Relaxed structures: Fm-3m Al(100) on P6/mmm NbAu2(11-20)

8 cells of Al(100) on 3 of NbAu2(11-20), with [010] along [1-100]; the film is strained by +3.1% and +1.2% in the plane and −2.1% along its normal. The learned potential PET-MAD placed the film on the substrate, for up to three pairs of terminations. DFT then relaxed up to 6 Å on each side of the interface, with the rest of the substrate held and the rest of the film rigid, and the same atoms of each slab alone.

The interface (Al48Au30Nb15), relaxed in r2SCAN+rVV10:
93
Lattice="0 8.0547 0 -8.2005 0 0 0 0 34.56" pbc="T T F"
Au -6.829 2.588 6.543
Au -4.096 2.588 6.543
Au -1.362 2.588 6.543
Au -6.835 5.468 6.546
Au -4.101 5.468 6.546
Au -1.368 5.468 6.546
Nb -8.199 0.003 6.876
Nb -5.465 0.003 6.876
Nb -2.732 0.003 6.876
Nb -5.47 4.029 8.908
Nb -2.737 4.029 8.908
Nb -0.003 4.029 8.908
Au -6.834 1.359 9.015
Au -4.1 1.359 9.015
Au -1.367 1.359 9.015
Au -6.836 6.697 9.017
Au -4.102 6.697 9.017
Au -1.369 6.697 9.017
Nb -5.467 0 11.314
Nb -2.733 0 11.314
Nb 0 0 11.314
Au -6.834 2.685 11.314
Au -4.1 2.685 11.314
Au -1.367 2.685 11.314
Au -6.834 5.37 11.314
Au -4.1 5.37 11.314
Au -1.367 5.37 11.314
Au -6.83 1.357 13.635
Au -4.107 1.357 13.635
Au -1.368 1.359 13.614
Nb -8.189 4.03 13.645
Nb -5.467 4.029 13.642
Nb -2.749 4.03 13.645
Au -6.83 6.704 13.632
Au -4.107 6.704 13.632
Au -1.368 6.696 13.617
Nb -2.712 0.004 15.823
Nb -0.026 0.004 15.823
Nb -5.47 0.004 15.996
Au -6.84 2.639 16.025
Au -4.099 2.639 16.026
Au -1.369 2.671 15.998
Au -6.839 5.423 16.021
Au -4.099 5.424 16.022
Au -1.369 5.397 16.011
Al -7.885 4.042 17.976
Al -3.057 4.042 17.977
Al -1.37 1.405 18.118
Al -1.37 6.679 18.124
Al -5.471 2.164 18.182
Al -5.471 5.932 18.175
Al -7.158 0.021 18.258
Al -3.782 0.02 18.258
Al -7.543 2.044 20.098
Al -3.399 2.045 20.099
Al -5.471 4.051 20.112
Al -1.371 4.053 20.083
Al -7.54 6.056 20.099
Al -3.402 6.056 20.099
Al -5.471 0.025 20.303
Al -1.371 0.023 20.381
Al -7.514 0.026 22.142
Al -3.429 0.026 22.143
Al -5.472 2.045 22.11
Al -1.371 2.098 22.116
Al -7.496 4.052 22.07
Al -3.447 4.052 22.07
Al -1.371 6.008 22.118
Al -5.472 6.061 22.112
Al -5.472 0.025 24.167
Al -1.372 0.025 24.167
Al -7.522 2.039 24.167
Al -3.422 2.039 24.167
Al -5.472 4.053 24.167
Al -1.372 4.053 24.167
Al -7.522 6.066 24.167
Al -3.422 6.066 24.167
Al -7.521 0.025 26.145
Al -3.421 0.025 26.145
Al -5.471 2.038 26.145
Al -1.371 2.038 26.145
Al -7.521 4.052 26.145
Al -3.421 4.052 26.145
Al -5.471 6.066 26.145
Al -1.371 6.066 26.145
Al -5.47 0.023 28.141
Al -1.37 0.023 28.141
Al -7.521 2.037 28.141
Al -3.42 2.037 28.141
Al -5.47 4.051 28.141
Al -1.37 4.051 28.141
Al -7.521 6.064 28.141
Al -3.42 6.064 28.141

The strained slab of Fm-3m Al(100) alone (Al48), relaxed in r2SCAN+rVV10:
48
Lattice="0 8.0547 0 -8.2005 0 0 0 0 23.04" pbc="T T F"
Al -7.522 0.042 6.426
Al -3.421 0.042 6.426
Al -5.472 2.055 6.426
Al -1.371 2.055 6.426
Al -7.522 4.069 6.426
Al -3.421 4.069 6.426
Al -5.472 6.083 6.426
Al -1.371 6.083 6.426
Al -5.472 0.042 8.429
Al -1.371 0.042 8.429
Al -7.522 2.055 8.429
Al -3.422 2.055 8.429
Al -5.472 4.069 8.429
Al -1.371 4.069 8.429
Al -7.522 6.083 8.429
Al -3.422 6.083 8.429
Al -7.522 0.042 10.413
Al -3.422 0.042 10.413
Al -5.472 2.055 10.413
Al -1.372 2.055 10.413
Al -7.522 4.069 10.413
Al -3.422 4.069 10.413
Al -5.472 6.083 10.413
Al -1.372 6.083 10.413
Al -5.472 0.042 12.511
Al -1.372 0.042 12.511
Al -7.522 2.055 12.511
Al -3.422 2.055 12.511
Al -5.472 4.069 12.511
Al -1.372 4.069 12.511
Al -7.522 6.083 12.511
Al -3.422 6.083 12.511
Al -7.522 0.041 14.488
Al -3.421 0.041 14.488
Al -5.472 2.055 14.488
Al -1.371 2.055 14.488
Al -7.522 4.068 14.488
Al -3.421 4.068 14.488
Al -5.472 6.082 14.488
Al -1.371 6.082 14.488
Al -5.471 0.04 16.484
Al -1.371 0.04 16.484
Al -7.521 2.053 16.484
Al -3.421 2.053 16.484
Al -5.471 4.067 16.484
Al -1.371 4.067 16.484
Al -7.521 6.081 16.484
Al -3.421 6.081 16.484
